Relaxed structures from a DFT study of CHF3 adsorbed on fluorinated β-Ga2O3(010), with 2.9 terminal F and 8.7 bridging F per nm²

They can include metastable forms and reference structures, such as a clean host or a free molecule. Learned potentials proposed many of the starting structures, and made any amorphous part.

A slab (CF35Ga48HO56), relaxed in r2SCAN+rVV10 with the first 48 atoms held:
141
Lattice="11.595 0 0 -2.9132 11.8541 0 0 0 27" pbc="T T F"
F 0.421 1.846 5.002
F 6.207 1.847 5.006
F 2.45 10.017 5.001
F 8.243 10.016 5
F 1.438 5.93 5.186
F 7.235 5.929 5.186
F 4.337 5.929 5.371
F 10.134 5.93 5.371
Ga 0.072 5.023 6.224
Ga 5.868 5.022 6.224
Ga 2.802 6.839 6.224
Ga 8.6 6.838 6.224
F 1.545 0.019 6.572
F 7.342 0.02 6.572
Ga 1.179 1.976 6.566
Ga 6.975 1.976 6.567
O 1.456 3.825 6.609
F 4.438 3.794 6.647
O 7.253 3.825 6.608
F 10.237 3.793 6.646
O 1.418 8.035 6.608
O 7.216 8.034 6.609
F -1.565 8.067 6.646
F 4.232 8.066 6.645
Ga 1.692 9.885 6.566
Ga 7.489 9.884 6.566
F 1.327 11.842 6.574
F 7.125 11.844 6.573
O 0.003 5.939 7.832
O 2.871 5.923 7.832
O 5.801 5.938 7.832
O 8.669 5.922 7.832
O 2.711 2.022 7.922
O 8.508 2.022 7.923
Ga 2.882 4.02 7.894
Ga 8.68 4.019 7.893
Ga -0.009 7.841 7.893
Ga 5.79 7.84 7.894
O 0.161 9.838 7.921
O 5.959 9.839 7.92
Ga 4.268 1.071 8.055
Ga 10.066 1.071 8.054
O 0.104 1.823 8.086
O 5.9 1.823 8.087
O 2.77 10.037 8.085
O 8.567 10.038 8.085
Ga -1.396 10.79 8.053
Ga 4.402 10.79 8.053
Ga -0.034 4.85 9.322
Ga 5.765 4.85 9.323
Ga 2.911 7.006 9.33
Ga 8.703 7.013 9.318
O 4.157 3.974 9.376
O 9.958 3.966 9.374
O -1.284 7.891 9.372
O 4.516 7.887 9.378
O 1.539 3.849 9.472
O 7.337 3.847 9.472
O 1.336 8.011 9.471
O 7.132 8.013 9.468
O 4.264 0.061 9.589
O 10.061 0.062 9.588
Ga 1.341 1.858 9.563
Ga 7.138 1.857 9.562
Ga 1.533 10.003 9.561
Ga 7.327 10.002 9.561
O -1.39 11.799 9.588
O 4.404 11.8 9.588
Ga 2.986 4.081 10.894
Ga 8.789 4.075 10.891
O 0.062 5.869 10.865
O 5.867 5.868 10.864
O 2.807 5.994 10.879
O 8.612 5.986 10.856
Ga -0.108 7.783 10.886
Ga 5.683 7.785 10.906
O 2.789 2.087 10.985
O 8.588 2.084 10.989
O 0.083 9.775 10.987
O 5.878 9.782 10.98
Ga 4.36 1.083 11.132
Ga 10.159 1.079 11.131
O 0.169 1.96 11.082
O 5.969 1.958 11.083
O 2.701 9.898 11.079
O 8.499 9.898 11.077
Ga -1.492 10.777 11.129
Ga 4.305 10.778 11.13
O 4.224 4.107 12.368
O 10.022 4.107 12.378
Ga 0.059 4.861 12.399
Ga 5.854 4.864 12.399
Ga 2.832 7.006 12.421
Ga 8.607 7.02 12.373
O 4.463 7.746 12.385
O -1.349 7.753 12.357
O 1.61 3.903 12.536
O 7.408 3.905 12.54
O 1.261 7.946 12.539
O 7.049 7.954 12.503
O 1.461 0.012 12.621
O 7.259 0.007 12.627
Ga 1.446 1.914 12.561
Ga 7.244 1.907 12.563
Ga 1.423 9.947 12.559
Ga 7.214 9.939 12.557
O 1.408 11.849 12.623
O 7.21 11.843 12.62
F -0.115 2.134 13.822
F 5.689 2.136 13.811
F 8.587 5.924 13.843
F 2.966 9.732 13.797
F 8.789 9.722 13.792
O 2.873 2.106 13.85
O 8.677 2.105 13.852
Ga 3.151 3.953 13.888
Ga 8.921 3.954 13.88
F 0.069 5.943 13.886
F 2.755 5.893 13.88
F 5.872 5.942 13.882
Ga -0.273 7.903 13.872
Ga 5.542 7.895 13.939
O -0.002 9.747 13.857
O 5.798 9.745 13.855
Ga 4.259 0.909 14.231
Ga 10.052 0.896 14.229
Ga -1.387 10.95 14.225
Ga 4.407 10.933 14.23
F 5.789 0 15.086
F 8.673 11.846 15.086
F 2.889 0.001 15.269
F 4.488 7.792 15.338
F 5.772 11.852 15.27
F 3.92 4.084 15.45
F -1.069 7.749 15.431
F 7.342 7.809 15.368
F 9.533 4.181 15.502
H 8.782 6.7 16.249
F 6.928 5.929 16.418
C 7.742 6.97 16.421
F 7.566 7.669 17.529

A slab (CF35Ga48HO56), relaxed in r2SCAN+rVV10 with the first 48 atoms held:
141
Lattice="11.595 0 0 -2.9132 11.8541 0 0 0 27" pbc="T T F"
F 0.421 1.846 5.002
F 6.207 1.847 5.006
F 2.45 10.017 5.001
F 8.243 10.016 5
F 1.438 5.93 5.186
F 7.235 5.929 5.186
F 4.337 5.929 5.371
F 10.134 5.93 5.371
Ga 0.072 5.023 6.224
Ga 5.868 5.022 6.224
Ga 2.802 6.839 6.224
Ga 8.6 6.838 6.224
F 1.545 0.019 6.572
F 7.342 0.02 6.572
Ga 1.179 1.976 6.566
Ga 6.975 1.976 6.567
O 1.456 3.825 6.609
F 4.438 3.794 6.647
O 7.253 3.825 6.608
F 10.237 3.793 6.646
O 1.418 8.035 6.608
O 7.216 8.034 6.609
F -1.565 8.067 6.646
F 4.232 8.066 6.645
Ga 1.692 9.885 6.566
Ga 7.489 9.884 6.566
F 1.327 11.842 6.574
F 7.125 11.844 6.573
O 0.003 5.939 7.832
O 2.871 5.923 7.832
O 5.801 5.938 7.832
O 8.669 5.922 7.832
O 2.711 2.022 7.922
O 8.508 2.022 7.923
Ga 2.882 4.02 7.894
Ga 8.68 4.019 7.893
Ga -0.009 7.841 7.893
Ga 5.79 7.84 7.894
O 0.161 9.838 7.921
O 5.959 9.839 7.92
Ga 4.268 1.071 8.055
Ga 10.066 1.071 8.054
O 0.104 1.823 8.086
O 5.9 1.823 8.087
O 2.77 10.037 8.085
O 8.567 10.038 8.085
Ga -1.396 10.79 8.053
Ga 4.402 10.79 8.053
Ga -0.032 4.847 9.319
Ga 5.762 4.851 9.323
Ga 2.907 7.011 9.322
Ga 8.704 7.013 9.32
O 4.158 3.969 9.375
O 9.956 3.969 9.373
O -1.286 7.892 9.372
O 4.512 7.891 9.374
O 1.538 3.844 9.471
O 7.335 3.851 9.469
O 1.334 8.013 9.471
O 7.133 8.015 9.47
O 4.266 0.059 9.587
O 10.059 0.062 9.586
Ga 1.345 1.85 9.564
Ga 7.139 1.858 9.56
Ga 1.533 10.003 9.564
Ga 7.333 10.006 9.563
O -1.391 11.791 9.599
O 4.404 11.8 9.588
Ga 2.985 4.069 10.894
Ga 8.782 4.08 10.888
O 0.066 5.87 10.858
O 5.864 5.877 10.862
O 2.811 5.986 10.862
O 8.605 5.993 10.862
Ga -0.115 7.784 10.887
Ga 5.683 7.789 10.892
O 2.792 2.076 10.985
O 8.587 2.09 10.982
O 0.081 9.775 10.994
O 5.878 9.777 10.981
Ga 4.366 1.08 11.129
Ga 10.159 1.086 11.126
O 0.178 1.948 11.084
O 5.967 1.966 11.078
O 2.702 9.896 11.084
O 8.5 9.905 11.083
Ga 4.306 10.779 11.13
Ga -1.489 10.785 11.161
O 4.228 4.116 12.366
O 10.017 4.122 12.366
Ga 0.065 4.846 12.384
Ga 5.857 4.869 12.397
Ga 2.82 6.992 12.396
Ga 8.611 7.005 12.394
O -1.347 7.744 12.368
O 4.449 7.747 12.374
O 1.625 3.906 12.521
O 7.413 3.917 12.53
O 1.265 7.944 12.528
O 7.056 7.955 12.533
O 7.251 0.017 12.618
O 10.108 0.004 12.615
Ga 1.447 1.896 12.575
Ga 7.244 1.918 12.556
Ga 1.422 9.946 12.568
Ga 7.221 9.958 12.559
O 1.416 11.847 12.62
O -1.452 11.846 12.678
O 2.879 2.115 13.842
F 5.69 2.148 13.807
O 8.664 2.121 13.847
F -0.118 2.173 13.783
F 2.985 9.718 13.813
F 8.778 9.726 13.793
O 5.794 9.76 13.84
Ga 3.149 3.959 13.882
Ga 8.939 3.968 13.881
F 0.115 5.927 13.863
F 2.793 5.919 13.883
F 5.888 5.946 13.881
F 8.578 5.928 13.88
Ga -0.248 7.885 13.868
Ga 5.534 7.91 13.886
O 0.011 9.731 13.87
Ga 4.265 0.918 14.222
Ga 10.043 0.926 14.221
Ga 4.409 10.956 14.226
Ga -1.386 10.918 14.309
F 5.796 0.009 15.079
F 11.517 0.059 15.073
F 2.935 0.023 15.266
F 8.662 0.014 15.266
F -0.995 7.641 15.438
F 3.889 4.097 15.457
F 9.66 4.114 15.464
F 4.84 7.771 15.481
F -1.57 10.132 16.323
F 7.986 9.299 16.37
C 9.109 9.356 17.062
H -2.031 8.381 17.206
F 8.906 10.022 18.182

A slab (CF35Ga48HO56), relaxed in r2SCAN+rVV10 with the first 48 atoms held:
141
Lattice="11.595 0 0 -2.9132 11.8541 0 0 0 27" pbc="T T F"
F 0.421 1.846 5.002
F 6.207 1.847 5.006
F 2.45 10.017 5.001
F 8.243 10.016 5
F 1.438 5.93 5.186
F 7.235 5.929 5.186
F 4.337 5.929 5.371
F 10.134 5.93 5.371
Ga 0.072 5.023 6.224
Ga 5.868 5.022 6.224
Ga 2.802 6.839 6.224
Ga 8.6 6.838 6.224
F 1.545 0.019 6.572
F 7.342 0.02 6.572
Ga 1.179 1.976 6.566
Ga 6.975 1.976 6.567
O 1.456 3.825 6.609
F 4.438 3.794 6.647
O 7.253 3.825 6.608
F 10.237 3.793 6.646
O 1.418 8.035 6.608
O 7.216 8.034 6.609
F -1.565 8.067 6.646
F 4.232 8.066 6.645
Ga 1.692 9.885 6.566
Ga 7.489 9.884 6.566
F 1.327 11.842 6.574
F 7.125 11.844 6.573
O 0.003 5.939 7.832
O 2.871 5.923 7.832
O 5.801 5.938 7.832
O 8.669 5.922 7.832
O 2.711 2.022 7.922
O 8.508 2.022 7.923
Ga 2.882 4.02 7.894
Ga 8.68 4.019 7.893
Ga -0.009 7.841 7.893
Ga 5.79 7.84 7.894
O 0.161 9.838 7.921
O 5.959 9.839 7.92
Ga 4.268 1.071 8.055
Ga 10.066 1.071 8.054
O 0.104 1.823 8.086
O 5.9 1.823 8.087
O 2.77 10.037 8.085
O 8.567 10.038 8.085
Ga -1.396 10.79 8.053
Ga 4.402 10.79 8.053
Ga -0.034 4.85 9.322
Ga 5.765 4.852 9.325
Ga 2.909 7.007 9.329
Ga 8.703 7.012 9.32
O 4.158 3.974 9.376
O 9.958 3.967 9.373
O -1.285 7.891 9.372
O 4.515 7.886 9.377
O 1.539 3.85 9.472
O 7.337 3.848 9.471
O 1.335 8.011 9.471
O 7.132 8.012 9.468
O 4.264 0.061 9.589
O 10.061 0.062 9.588
Ga 1.342 1.858 9.562
Ga 7.138 1.858 9.562
Ga 1.533 10.002 9.561
Ga 7.327 10.002 9.559
O -1.39 11.8 9.588
O 4.404 11.8 9.588
Ga 2.989 4.081 10.895
Ga 8.788 4.075 10.89
O 0.063 5.871 10.864
O 5.867 5.869 10.868
O 2.806 5.993 10.876
O 8.612 5.986 10.86
Ga -0.112 7.784 10.886
Ga 5.684 7.784 10.902
O 2.792 2.088 10.985
O 8.587 2.084 10.985
O 0.082 9.775 10.987
O 5.877 9.78 10.98
Ga 4.361 1.083 11.131
Ga 10.159 1.081 11.13
O 0.171 1.959 11.081
O 5.967 1.96 11.081
O 2.701 9.897 11.079
O 8.499 9.899 11.074
Ga -1.493 10.778 11.13
Ga 4.305 10.778 11.13
O 4.227 4.116 12.373
O 10.029 4.096 12.368
Ga 0.06 4.862 12.397
Ga 5.858 4.87 12.408
Ga 2.826 7.004 12.417
Ga 8.606 7.009 12.385
O 4.459 7.742 12.381
O -1.352 7.752 12.36
O 1.612 3.906 12.535
O 7.41 3.907 12.539
O 1.258 7.948 12.539
O 7.049 7.951 12.507
O 1.464 0.013 12.621
O 7.256 0.01 12.623
Ga 1.447 1.914 12.56
Ga 7.244 1.911 12.56
Ga 1.422 9.947 12.559
Ga 7.215 9.941 12.554
O 1.409 11.849 12.623
O 7.211 11.844 12.619
F -0.114 2.135 13.817
O 2.873 2.108 13.849
F 5.687 2.138 13.811
O 8.674 2.101 13.846
F 8.608 5.904 13.847
F 2.968 9.732 13.798
F 8.791 9.726 13.78
O 5.796 9.751 13.849
Ga 8.94 3.948 13.878
Ga 3.148 3.955 13.888
F 0.071 5.944 13.883
F 2.758 5.899 13.882
F 5.887 5.947 13.897
Ga -0.274 7.903 13.873
Ga 5.534 7.903 13.926
O -0.002 9.748 13.858
Ga 4.258 0.91 14.229
Ga 10.053 0.898 14.227
Ga 4.407 10.94 14.227
Ga -1.387 10.952 14.227
F 5.79 0.003 15.086
F 8.675 11.85 15.083
F 2.891 0.003 15.27
F 7.408 7.773 15.308
F 5.774 11.852 15.271
F -1.058 7.756 15.439
F 4.52 7.8 15.352
F 3.908 4.087 15.454
F 9.605 4.122 15.485
C 7.876 8.031 16.588
F 8.211 9.319 16.618
H 8.731 7.383 16.765
F 6.874 7.824 17.422
